Relaxed structures from a DFT study of Cu on Zn's site at the intrinsic stacking fault on (111) in ZnTe (F-43m)

They can include metastable forms and reference structures, such as a clean host or a free molecule. Learned potentials proposed many of the starting structures, and made any amorphous part.

A guest at one site (CuTe96Zn95, charge -1), relaxed in r2SCAN:
192
Lattice="12.9704 -7.4884 0 0 14.9769 0 0 0 28.2747" pbc="T T T"
Te 6.485 -3.744 2.631
Te 10.809 -3.745 2.632
Te 0 0 2.632
Te 4.323 0 2.632
Te 8.647 0 2.631
Te 2.162 3.744 2.632
Te 6.484 3.744 2.632
Te 10.809 3.744 2.631
Te 0 7.488 2.631
Te 4.323 7.488 2.631
Te 8.647 7.488 2.631
Te 2.162 11.234 2.632
Zn 8.647 -4.992 3.521
Zn 2.162 -1.247 3.525
Zn 6.485 -1.248 3.522
Zn 10.809 -1.248 3.521
Zn 0.001 2.496 3.525
Zn 4.323 2.496 3.525
Zn 8.647 2.496 3.521
Zn 2.162 6.24 3.522
Zn 6.485 6.24 3.521
Zn 10.809 6.24 3.522
Zn 0 9.985 3.521
Zn 4.323 9.985 3.521
Te 8.647 -4.992 6.163
Te 2.162 -1.245 6.166
Te 6.484 -1.248 6.164
Te 10.809 -1.249 6.163
Te 0.002 2.495 6.166
Te 4.321 2.495 6.166
Te 8.646 2.496 6.163
Te 2.162 6.239 6.164
Te 6.485 6.24 6.163
Te 10.81 6.241 6.164
Te 0 9.985 6.163
Te 4.323 9.985 6.163
Zn 10.81 -6.239 7.059
Zn 4.321 -2.496 7.06
Zn 8.646 -2.496 7.055
Zn 2.162 1.248 7.08
Zn 6.484 1.249 7.06
Zn 10.809 1.248 7.053
Zn 0 4.99 7.059
Zn 4.324 4.99 7.06
Zn 8.648 4.993 7.055
Zn 2.162 8.735 7.055
Zn 6.485 8.736 7.053
Zn 0.002 12.481 7.059
Te 10.813 -6.242 9.695
Te 4.323 -2.491 9.696
Te 8.648 -2.497 9.694
Te 2.162 1.248 9.707
Te 6.481 1.246 9.696
Te 10.808 1.248 9.692
Te 0.004 4.989 9.696
Te 4.32 4.989 9.696
Te 8.646 4.992 9.694
Te 2.162 8.737 9.694
Te 6.485 8.736 9.692
Te 0.001 12.486 9.695
Zn 6.482 -3.743 10.586
Zn 10.812 -3.746 10.592
Zn 0 0 10.637
Zn 4.323 0 10.637
Zn 8.643 0.002 10.585
Zn 2.162 3.744 10.637
Zn 6.483 3.743 10.592
Zn 10.813 3.746 10.585
Zn 0 7.484 10.585
Zn 4.324 7.484 10.585
Zn 8.65 7.49 10.585
Zn 2.162 11.236 10.592
Te 10.821 -3.752 13.24
Te 6.486 -3.744 13.236
Te 8.647 -0.001 13.235
Te 6.473 3.737 13.24
Te 10.807 3.744 13.235
Te 0.001 7.489 13.236
Te 4.322 7.489 13.235
Te 8.647 7.487 13.235
Te 2.162 11.247 13.24
Te 0.059 0.034 13.257
Te 4.265 0.034 13.257
Te 2.162 3.676 13.257
Zn 8.658 -2.503 14.111
Zn 4.33 -2.444 14.099
Cu 2.161 1.248 14.136
Zn 6.443 1.215 14.099
Zn 10.808 1.248 14.116
Zn 0.049 4.972 14.098
Zn 4.274 4.973 14.098
Zn 8.635 4.985 14.111
Zn 12.962 5.044 14.098
Zn 2.161 8.75 14.111
Zn 6.485 8.736 14.116
Zn 10.85 8.703 14.098
Te 2.162 1.248 16.718
Te 10.82 -6.246 16.77
Te 4.323 -2.484 16.771
Te 8.648 -2.497 16.775
Te 6.474 1.242 16.771
Te 10.809 1.248 16.777
Te 0.011 4.986 16.771
Te 4.313 4.986 16.77
Te 8.646 4.991 16.775
Te 2.162 8.738 16.775
Te 6.485 8.736 16.778
Te 0.001 12.494 16.77
Zn 6.476 -3.737 17.649
Zn 10.818 -3.749 17.642
Zn 8.636 0.005 17.649
Zn 6.477 3.739 17.642
Zn 10.819 3.751 17.648
Zn 0.001 7.477 17.649
Zn 4.322 7.477 17.649
Zn 8.658 7.493 17.648
Zn 2.162 11.243 17.642
Zn 0.047 0.027 17.652
Zn 4.278 0.027 17.652
Zn 2.162 3.691 17.652
Te 6.486 -3.744 20.306
Te 10.812 -3.746 20.303
Te -0.001 -0.001 20.312
Te 4.325 -0.001 20.313
Te 8.647 -0.001 20.306
Te 2.162 3.745 20.312
Te 6.482 3.742 20.303
Te 10.808 3.745 20.306
Te 0.001 7.489 20.306
Te 4.322 7.489 20.306
Te 8.647 7.487 20.306
Te 2.162 11.236 20.303
Zn 8.65 -4.992 21.182
Zn 10.81 -1.25 21.182
Zn 2.162 -1.244 21.188
Zn 6.483 -1.247 21.187
Zn 0.004 2.494 21.188
Zn 4.32 2.494 21.188
Zn 8.645 2.497 21.181
Zn 2.162 6.237 21.187
Zn 6.484 6.238 21.181
Zn 10.811 6.242 21.187
Zn 0.002 9.987 21.182
Zn 4.322 9.987 21.182
Te 8.648 -4.993 23.838
Te 2.162 -1.249 23.843
Te 6.487 -1.249 23.842
Te 10.809 -1.249 23.838
Te 0 2.497 23.843
Te 4.324 2.497 23.843
Te 8.646 2.496 23.838
Te 2.162 6.242 23.842
Te 6.485 6.24 23.838
Te 10.807 6.239 23.842
Te 0 9.985 23.838
Te 4.323 9.985 23.838
Zn 10.809 -6.241 24.723
Zn 4.324 -2.496 24.723
Zn 8.649 -2.497 24.723
Zn 2.162 1.248 24.724
Zn 6.485 1.248 24.723
Zn 10.809 1.248 24.72
Zn 0.001 4.993 24.723
Zn 4.323 4.993 24.723
Zn 8.646 4.991 24.722
Zn 2.162 8.738 24.723
Zn 6.485 8.737 24.72
Zn 0 12.481 24.723
Te 10.808 -6.241 27.374
Te 4.324 -2.496 27.374
Te 8.648 -2.497 27.374
Te 2.162 1.248 27.375
Te 6.486 1.248 27.374
Te 10.809 1.248 27.372
Te 0 4.993 27.374
Te 4.323 4.993 27.374
Te 8.646 4.992 27.373
Te 2.162 8.738 27.374
Te 6.485 8.736 27.372
Te 0 12.481 27.374
Zn 6.486 -3.745 28.259
Zn 10.809 -3.745 28.261
Zn 0 0 28.261
Zn 4.324 0 28.261
Zn 8.648 0 28.259
Zn 2.162 3.744 28.261
Zn 6.485 3.744 28.261
Zn 10.808 3.744 28.259
Zn 0 7.489 28.259
Zn 4.324 7.489 28.259
Zn 8.647 7.488 28.259
Zn 2.162 11.234 28.261

A guest at one site (CuTe96Zn95, charge -1), relaxed in r2SCAN:
192
Lattice="12.9704 -7.4884 0 0 14.9769 0 0 0 28.2747" pbc="T T T"
Te 6.484 -3.743 2.633
Te 10.81 -3.747 2.635
Te 0 0 2.636
Te 4.321 0 2.635
Te 8.647 0 2.635
Te 2.161 3.742 2.635
Te 6.487 3.745 2.633
Te 10.81 3.746 2.634
Te 0 7.486 2.633
Te 4.324 7.488 2.635
Te 8.649 7.489 2.634
Te 2.161 11.234 2.634
Zn 8.645 -4.991 3.527
Zn 10.809 -1.251 3.526
Zn 2.16 -1.247 3.539
Zn 6.483 -1.247 3.525
Zn 0 2.494 3.539
Zn 4.326 2.497 3.528
Zn 8.65 2.497 3.526
Zn 2.162 6.237 3.526
Zn 6.488 6.242 3.526
Zn 10.811 6.241 3.538
Zn 0 9.982 3.527
Zn 4.321 9.986 3.526
Te 8.647 -4.993 6.163
Te 10.809 -1.254 6.165
Te 2.153 -1.243 6.172
Te 6.481 -1.246 6.165
Te 0 2.485 6.172
Te 4.323 2.496 6.163
Te 8.652 2.499 6.165
Te 2.162 6.235 6.165
Te 6.49 6.243 6.165
Te 10.818 6.246 6.172
Te 0 9.985 6.163
Te 4.319 9.987 6.165
Zn 10.802 -6.237 7.103
Zn 4.311 -2.489 7.057
Zn 8.641 -2.499 7.05
Zn 10.814 1.244 7.05
Zn 2.168 1.252 7.103
Zn 6.487 1.254 7.05
Zn 0.001 4.977 7.057
Zn 4.33 4.99 7.05
Zn 8.66 5 7.057
Zn 2.157 8.733 7.05
Zn 6.484 8.743 7.05
Zn 0 12.473 7.102
Te 10.867 -6.274 9.713
Te 4.311 -2.489 9.696
Te 8.646 -2.497 9.691
Te 2.104 1.214 9.713
Te 6.485 1.25 9.691
Te 10.81 1.247 9.691
Te 0 4.978 9.696
Te 4.325 4.991 9.691
Te 8.66 4.999 9.696
Te 2.16 8.736 9.691
Te 6.485 8.738 9.691
Te 0 12.548 9.713
Zn 4.283 0.032 10.55
Zn 2.169 3.692 10.55
Zn 10.858 3.763 10.55
Zn 8.688 7.521 10.549
Zn 2.113 11.252 10.55
Zn 10.802 -3.796 10.55
Zn 6.474 -3.737 10.563
Cu 0 0 10.578
Zn 8.647 0 10.566
Zn 6.497 3.751 10.563
Zn 0.001 7.475 10.563
Zn 4.324 7.488 10.566
Te 10.809 -3.757 13.224
Te 6.484 -3.744 13.228
Te 0 0 13.167
Te 4.313 0.006 13.224
Te 8.647 0 13.23
Te 2.162 3.732 13.224
Te 6.487 3.745 13.228
Te 10.819 3.751 13.224
Te 0 7.487 13.228
Te 4.324 7.488 13.23
Te 8.658 7.494 13.224
Te 2.152 11.239 13.224
Zn 10.856 -6.268 14.109
Zn 4.315 -2.491 14.1
Zn 8.657 -2.503 14.107
Zn 2.115 1.221 14.11
Zn 6.475 1.243 14.107
Zn 10.81 1.26 14.107
Zn 0 4.982 14.1
Zn 4.314 4.986 14.107
Zn 8.655 4.997 14.1
Zn 2.161 8.748 14.107
Zn 6.496 8.731 14.107
Zn 0 12.535 14.109
Te 10.81 -6.241 16.78
Te 4.323 -2.495 16.771
Te 8.648 -2.497 16.774
Te 2.161 1.248 16.78
Te 6.485 1.248 16.774
Te 10.809 1.249 16.774
Te 0 4.991 16.771
Te 4.323 4.992 16.774
Te 8.649 4.993 16.771
Te 2.162 8.738 16.774
Te 6.487 8.736 16.774
Te 0 12.482 16.78
Zn 6.484 -3.743 17.654
Zn 10.811 -3.747 17.658
Zn 0 0 17.661
Zn 4.321 0 17.657
Zn 8.647 0 17.655
Zn 2.161 3.741 17.657
Zn 6.488 3.745 17.654
Zn 10.811 3.747 17.657
Zn 0.001 7.486 17.654
Zn 4.324 7.489 17.655
Zn 8.651 7.489 17.657
Zn 2.16 11.236 17.657
Te 6.486 -3.745 20.309
Te 10.81 -3.743 20.312
Te 0 0 20.316
Te 4.325 -0.001 20.311
Te 8.647 0 20.309
Te 2.162 3.745 20.312
Te 6.485 3.744 20.309
Te 10.808 3.744 20.311
Te 0 7.489 20.309
Te 4.324 7.488 20.309
Te 8.647 7.487 20.311
Te 2.163 11.232 20.311
Zn 8.648 -4.993 21.191
Zn 2.162 -1.248 21.194
Zn 6.486 -1.249 21.192
Zn 10.809 -1.247 21.192
Zn 0.001 2.496 21.194
Zn 4.323 2.496 21.192
Zn 8.647 2.496 21.192
Zn 2.162 6.241 21.193
Zn 6.485 6.24 21.192
Zn 10.809 6.24 21.194
Zn 0 9.985 21.191
Zn 4.325 9.984 21.192
Te 8.647 -4.993 23.843
Te 2.162 -1.248 23.845
Te 6.486 -1.249 23.844
Te 10.809 -1.248 23.844
Te 0 2.496 23.845
Te 4.324 2.496 23.843
Te 8.647 2.496 23.844
Te 2.162 6.241 23.844
Te 6.485 6.24 23.844
Te 10.809 6.24 23.845
Te 0 9.984 23.843
Te 4.324 9.984 23.844
Zn 10.809 -6.241 24.73
Zn 4.324 -2.496 24.73
Zn 8.648 -2.496 24.73
Zn 2.162 1.248 24.731
Zn 6.485 1.248 24.73
Zn 10.809 1.248 24.73
Zn 0 4.992 24.73
Zn 4.323 4.992 24.73
Zn 8.647 4.992 24.73
Zn 2.162 8.737 24.73
Zn 6.486 8.736 24.73
Zn 0 12.481 24.73
Te 10.809 -6.241 27.377
Te 4.323 -2.496 27.376
Te 8.648 -2.497 27.377
Te 2.162 1.248 27.377
Te 6.485 1.248 27.377
Te 10.809 1.248 27.377
Te 0 4.992 27.376
Te 4.323 4.992 27.377
Te 8.648 4.992 27.376
Te 2.162 8.737 27.377
Te 6.486 8.736 27.377
Te 0 12.481 27.377
Zn 6.485 -3.744 28.266
Zn 10.809 -3.745 28.268
Zn 0 0 28.27
Zn 4.323 0 28.268
Zn 8.647 0 28.267
Zn 2.162 3.744 28.268
Zn 6.486 3.745 28.266
Zn 10.809 3.745 28.268
Zn 0 7.487 28.266
Zn 4.324 7.488 28.267
Zn 8.648 7.488 28.268
Zn 2.162 11.233 28.268

A guest at one site (CuTe96Zn95, charge -1), relaxed in r2SCAN:
192
Lattice="12.9704 -7.4884 0 0 14.9769 0 0 0 28.2747" pbc="T T T"
Te 6.486 -3.745 2.629
Te 10.809 -3.744 2.63
Te 0 0 2.63
Te 4.324 0 2.63
Te 8.647 0 2.628
Te 2.162 3.745 2.63
Te 6.485 3.744 2.629
Te 10.809 3.744 2.63
Te 0 7.489 2.63
Te 4.324 7.488 2.628
Te 8.647 7.488 2.63
Te 2.162 11.233 2.63
Zn 8.648 -4.993 3.516
Zn 2.162 -1.248 3.516
Zn 6.486 -1.248 3.515
Zn 10.809 -1.248 3.515
Zn 0 2.496 3.516
Zn 4.323 2.496 3.516
Zn 8.647 2.496 3.515
Zn 2.162 6.241 3.515
Zn 6.485 6.24 3.515
Zn 10.809 6.24 3.516
Zn 0 9.985 3.517
Zn 4.324 9.984 3.515
Te 8.648 -4.993 6.163
Te 2.161 -1.248 6.163
Te 6.485 -1.248 6.162
Te 10.809 -1.248 6.162
Te 0 2.496 6.163
Te 4.323 2.495 6.163
Te 8.647 2.496 6.162
Te 2.162 6.24 6.162
Te 6.485 6.24 6.162
Te 10.809 6.24 6.163
Te 0 9.985 6.163
Te 4.324 9.984 6.162
Zn 10.81 -6.241 7.056
Zn 4.323 -2.496 7.052
Zn 8.647 -2.497 7.052
Zn 2.161 1.248 7.056
Zn 6.485 1.248 7.052
Zn 10.809 1.248 7.052
Zn 0 4.992 7.052
Zn 4.324 4.992 7.052
Zn 8.648 4.992 7.052
Zn 2.162 8.736 7.052
Zn 6.486 8.737 7.052
Zn 0 12.481 7.056
Te 10.811 -6.242 9.696
Te 4.322 -2.496 9.693
Te 8.647 -2.497 9.693
Te 2.16 1.246 9.696
Te 6.485 1.248 9.693
Te 10.809 1.248 9.694
Te 0 4.991 9.693
Te 4.323 4.991 9.693
Te 8.648 4.993 9.693
Te 2.161 8.737 9.693
Te 6.486 8.736 9.693
Te 0 12.483 9.696
Zn 6.484 -3.744 10.59
Zn 10.809 -3.746 10.595
Zn 0 0 10.615
Zn 4.322 0 10.595
Zn 8.647 0 10.588
Zn 2.162 3.742 10.595
Zn 6.487 3.745 10.59
Zn 10.81 3.745 10.595
Zn 0 7.486 10.59
Zn 4.324 7.488 10.588
Zn 8.649 7.489 10.595
Zn 2.16 11.233 10.595
Te 6.485 -3.744 13.238
Te 10.809 -3.749 13.24
Te 4.32 0.001 13.24
Te 8.647 -0.001 13.237
Te 2.162 3.739 13.24
Te 6.486 3.744 13.238
Te 10.812 3.746 13.24
Te 0 7.487 13.238
Te 4.324 7.488 13.237
Te 8.651 7.49 13.24
Te 2.158 11.235 13.24
Te 0 -0.001 13.251
Zn 4.321 -2.495 14.141
Zn 8.65 -2.499 14.135
Zn 6.482 1.245 14.135
Zn 10.808 1.251 14.135
Zn 0 4.989 14.141
Zn 4.32 4.99 14.135
Zn 8.65 4.993 14.141
Zn 2.162 8.74 14.135
Zn 6.489 8.734 14.134
Zn 10.809 -6.241 14.185
Zn 2.162 1.247 14.185
Zn 0 12.48 14.185
Te 10.868 -6.275 16.804
Te 4.311 -2.489 16.787
Te 8.646 -2.497 16.783
Te 2.104 1.214 16.805
Te 6.486 1.249 16.783
Te 10.811 1.247 16.783
Te 0.001 4.977 16.787
Te 4.326 4.992 16.783
Te 8.66 4.999 16.787
Te 2.161 8.735 16.783
Te 6.486 8.738 16.783
Te 0.001 12.548 16.805
Zn 10.801 -3.797 17.641
Zn 4.283 0.033 17.641
Zn 2.171 3.692 17.641
Zn 10.859 3.763 17.641
Zn 8.689 7.522 17.64
Zn 2.113 11.251 17.641
Zn 6.473 -3.737 17.654
Cu 0.001 0 17.676
Zn 8.648 0 17.658
Zn 6.498 3.751 17.654
Zn 0.001 7.474 17.654
Zn 4.324 7.488 17.658
Te 0 0 20.246
Te 10.817 -3.752 20.303
Te 6.486 -3.745 20.308
Te 4.313 -0.003 20.303
Te 8.647 0 20.31
Te 2.154 3.737 20.303
Te 6.485 3.744 20.308
Te 10.812 3.755 20.303
Te 0.001 7.489 20.308
Te 4.324 7.489 20.31
Te 8.658 7.485 20.303
Te 2.16 11.244 20.303
Zn 8.656 -4.997 21.174
Zn 10.81 -1.26 21.177
Zn 2.116 -1.221 21.176
Zn 6.474 -1.243 21.176
Zn 0.001 2.443 21.176
Zn 4.316 2.491 21.174
Zn 8.658 2.503 21.176
Zn 2.161 6.228 21.177
Zn 6.497 6.246 21.176
Zn 10.855 6.267 21.176
Zn 0.001 9.994 21.175
Zn 4.314 9.992 21.176
Te 8.65 -4.994 23.835
Te 2.163 -1.248 23.84
Te 6.485 -1.249 23.836
Te 10.81 -1.248 23.836
Te 0.001 2.497 23.84
Te 4.322 2.495 23.835
Te 8.647 2.497 23.836
Te 2.161 6.24 23.836
Te 6.486 6.24 23.836
Te 10.808 6.24 23.84
Te 0 9.987 23.835
Te 4.324 9.986 23.836
Zn 10.813 -6.243 24.717
Zn 4.321 -2.494 24.716
Zn 8.648 -2.498 24.713
Zn 2.158 1.246 24.717
Zn 6.484 1.248 24.713
Zn 10.81 1.249 24.713
Zn 0.001 4.989 24.717
Zn 4.324 4.991 24.713
Zn 8.651 4.994 24.717
Zn 2.161 8.738 24.713
Zn 6.487 8.737 24.713
Zn 0 12.486 24.717
Te 10.809 -6.24 27.373
Te 4.325 -2.497 27.372
Te 8.648 -2.496 27.369
Te 2.163 1.248 27.373
Te 6.485 1.248 27.369
Te 10.809 1.249 27.369
Te 0 4.994 27.372
Te 4.323 4.992 27.369
Te 8.646 4.991 27.372
Te 2.162 8.737 27.369
Te 6.486 8.736 27.369
Te 0 12.48 27.373
Zn 6.487 -3.745 28.253
Zn 10.81 -3.744 28.253
Zn 0 0 28.254
Zn 4.324 0 28.253
Zn 8.647 0 28.251
Zn 2.162 3.744 28.253
Zn 6.484 3.743 28.253
Zn 10.809 3.745 28.253
Zn 0.001 7.49 28.253
Zn 4.324 7.489 28.251
Zn 8.647 7.488 28.253
Zn 2.162 11.233 28.253

A guest at one site (CuTe96Zn95, charge -1), relaxed in r2SCAN:
192
Lattice="12.9704 -7.4884 0 0 14.9769 0 0 0 28.2747" pbc="T T T"
Te 6.486 -3.743 2.622
Te 10.811 -3.745 2.621
Te 0 -0.001 2.625
Te 4.324 0 2.625
Te 8.647 -0.001 2.622
Te 2.162 3.745 2.625
Te 6.483 3.743 2.621
Te 10.809 3.745 2.622
Te 0.001 7.488 2.622
Te 4.323 7.488 2.622
Te 8.648 7.488 2.622
Te 2.162 11.235 2.621
Zn 8.649 -4.992 3.499
Zn 2.162 -1.243 3.502
Zn 6.482 -1.246 3.502
Zn 10.809 -1.25 3.498
Zn 0.005 2.494 3.502
Zn 4.32 2.494 3.502
Zn 8.646 2.497 3.499
Zn 2.162 6.237 3.502
Zn 6.485 6.239 3.499
Zn 10.812 6.242 3.502
Zn 0.002 9.986 3.499
Zn 4.323 9.986 3.499
Te 8.648 -4.993 6.155
Te 2.162 -1.249 6.159
Te 6.487 -1.249 6.158
Te 10.809 -1.248 6.155
Te 0 2.496 6.158
Te 4.324 2.497 6.158
Te 8.647 2.496 6.155
Te 2.162 6.242 6.158
Te 6.485 6.24 6.155
Te 10.808 6.24 6.158
Te 0 9.985 6.155
Te 4.324 9.985 6.155
Zn 10.809 -6.241 7.039
Zn 4.324 -2.496 7.039
Zn 8.648 -2.497 7.039
Zn 2.162 1.248 7.039
Zn 6.485 1.248 7.039
Zn 10.809 1.248 7.037
Zn 0.001 4.992 7.039
Zn 4.324 4.993 7.039
Zn 8.646 4.992 7.039
Zn 2.162 8.738 7.039
Zn 6.486 8.737 7.037
Zn 0 12.481 7.039
Te 10.809 -6.241 9.689
Te 4.324 -2.496 9.69
Te 8.648 -2.497 9.689
Te 2.162 1.248 9.69
Te 6.486 1.248 9.69
Te 10.809 1.248 9.688
Te 0 4.993 9.689
Te 4.324 4.993 9.69
Te 8.647 4.992 9.689
Te 2.162 8.737 9.69
Te 6.486 8.737 9.688
Te 0 12.481 9.69
Zn 6.486 -3.744 10.58
Zn 10.81 -3.744 10.581
Zn 0 0 10.581
Zn 4.324 0 10.581
Zn 8.648 0 10.58
Zn 2.162 3.744 10.581
Zn 6.485 3.744 10.582
Zn 10.809 3.744 10.58
Zn 0 7.489 10.58
Zn 4.324 7.489 10.58
Zn 8.647 7.488 10.58
Zn 2.162 11.233 10.582
Te 6.485 -3.745 13.236
Te 10.809 -3.744 13.236
Te 0.001 0 13.236
Te 4.323 0 13.237
Te 8.647 0 13.236
Te 2.162 3.744 13.236
Te 6.486 3.744 13.237
Te 10.809 3.744 13.236
Te 0 7.488 13.236
Te 4.324 7.488 13.236
Te 8.647 7.489 13.236
Te 2.162 11.233 13.237
Zn 10.809 -6.241 14.137
Zn 4.324 -2.496 14.137
Zn 8.647 -2.496 14.134
Zn 2.162 1.248 14.139
Zn 6.485 1.248 14.137
Zn 10.809 1.248 14.136
Zn 0.001 4.992 14.137
Zn 4.323 4.992 14.137
Zn 8.648 4.993 14.135
Zn 2.162 8.735 14.135
Zn 6.485 8.736 14.136
Zn 0 12.481 14.137
Te 10.812 -6.24 16.786
Te 4.323 -2.494 16.786
Te 8.646 -2.495 16.784
Te 2.162 1.248 16.787
Te 6.483 1.248 16.786
Te 10.809 1.248 16.786
Te 0.001 4.99 16.786
Te 4.323 4.99 16.786
Te 8.649 4.993 16.784
Te 2.162 8.734 16.784
Te 6.486 8.736 16.786
Te 0.002 12.483 16.786
Zn 6.483 -3.743 17.681
Zn 10.807 -3.743 17.682
Zn 0.002 0.001 17.694
Zn 4.322 0.001 17.694
Zn 8.645 0.001 17.681
Zn 2.162 3.742 17.694
Zn 6.488 3.745 17.683
Zn 10.812 3.746 17.681
Zn 0 7.485 17.681
Zn 4.324 7.485 17.681
Zn 8.65 7.49 17.681
Zn 2.162 11.23 17.682
Te 6.481 -3.742 20.319
Te 10.809 -3.744 20.317
Te 0.01 0.005 20.326
Te 4.315 0.005 20.326
Te 8.643 0.002 20.319
Te 2.162 3.733 20.327
Te 6.485 3.744 20.317
Te 10.814 3.747 20.319
Te 0.001 7.483 20.319
Te 4.324 7.483 20.319
Te 8.652 7.491 20.319
Te 2.162 11.233 20.317
Zn 8.646 -4.986 21.204
Zn 10.803 -1.25 21.204
Zn 6.473 -1.241 21.21
Zn 8.648 2.503 21.204
Zn 2.162 6.226 21.21
Zn 6.492 6.238 21.204
Zn 10.822 6.248 21.21
Zn 0.005 9.98 21.204
Zn 4.319 9.98 21.204
Zn 12.964 -4.989 21.256
Zn 4.33 2.5 21.257
Zn 2.163 13.721 21.257
Te 8.647 -4.99 23.846
Te 10.807 -1.249 23.846
Te 8.647 2.498 23.846
Te 6.488 6.239 23.846
Te 0.002 9.983 23.846
Te 4.322 9.983 23.846
Te 2.162 -1.181 23.868
Te 6.472 -1.241 23.85
Te 0.058 2.463 23.868
Te 4.266 2.463 23.868
Te 2.162 6.225 23.85
Te 10.822 6.248 23.85
Zn 10.849 -6.207 24.699
Zn 8.635 -2.489 24.713
Zn 12.963 -2.548 24.699
Cu 2.162 1.248 24.725
Zn 10.809 1.248 24.716
Zn 6.445 1.281 24.699
Zn 4.332 4.941 24.699
Zn 8.66 4.999 24.713
Zn 2.162 8.722 24.713
Zn 6.486 8.736 24.716
Zn 0.049 12.499 24.699
Zn 4.275 12.499 24.7
Te 2.162 1.248 27.302
Te 10.819 -6.244 27.363
Te 4.322 -2.486 27.363
Te 8.648 -2.496 27.368
Te 6.476 1.245 27.363
Te 10.809 1.248 27.37
Te 0.008 4.985 27.363
Te 4.316 4.985 27.363
Te 8.647 4.992 27.368
Te 2.162 8.736 27.369
Te 6.486 8.737 27.37
Te 0.003 12.491 27.363
Zn 6.476 -3.737 28.237
Zn 10.817 -3.749 28.235
Zn 0.047 0.027 28.235
Zn 4.277 0.027 28.235
Zn 8.636 0.005 28.237
Zn 2.162 3.691 28.235
Zn 6.478 3.74 28.235
Zn 10.819 3.751 28.237
Zn 0.001 7.476 28.237
Zn 4.323 7.476 28.237
Zn 8.659 7.494 28.237
Zn 2.162 11.242 28.234
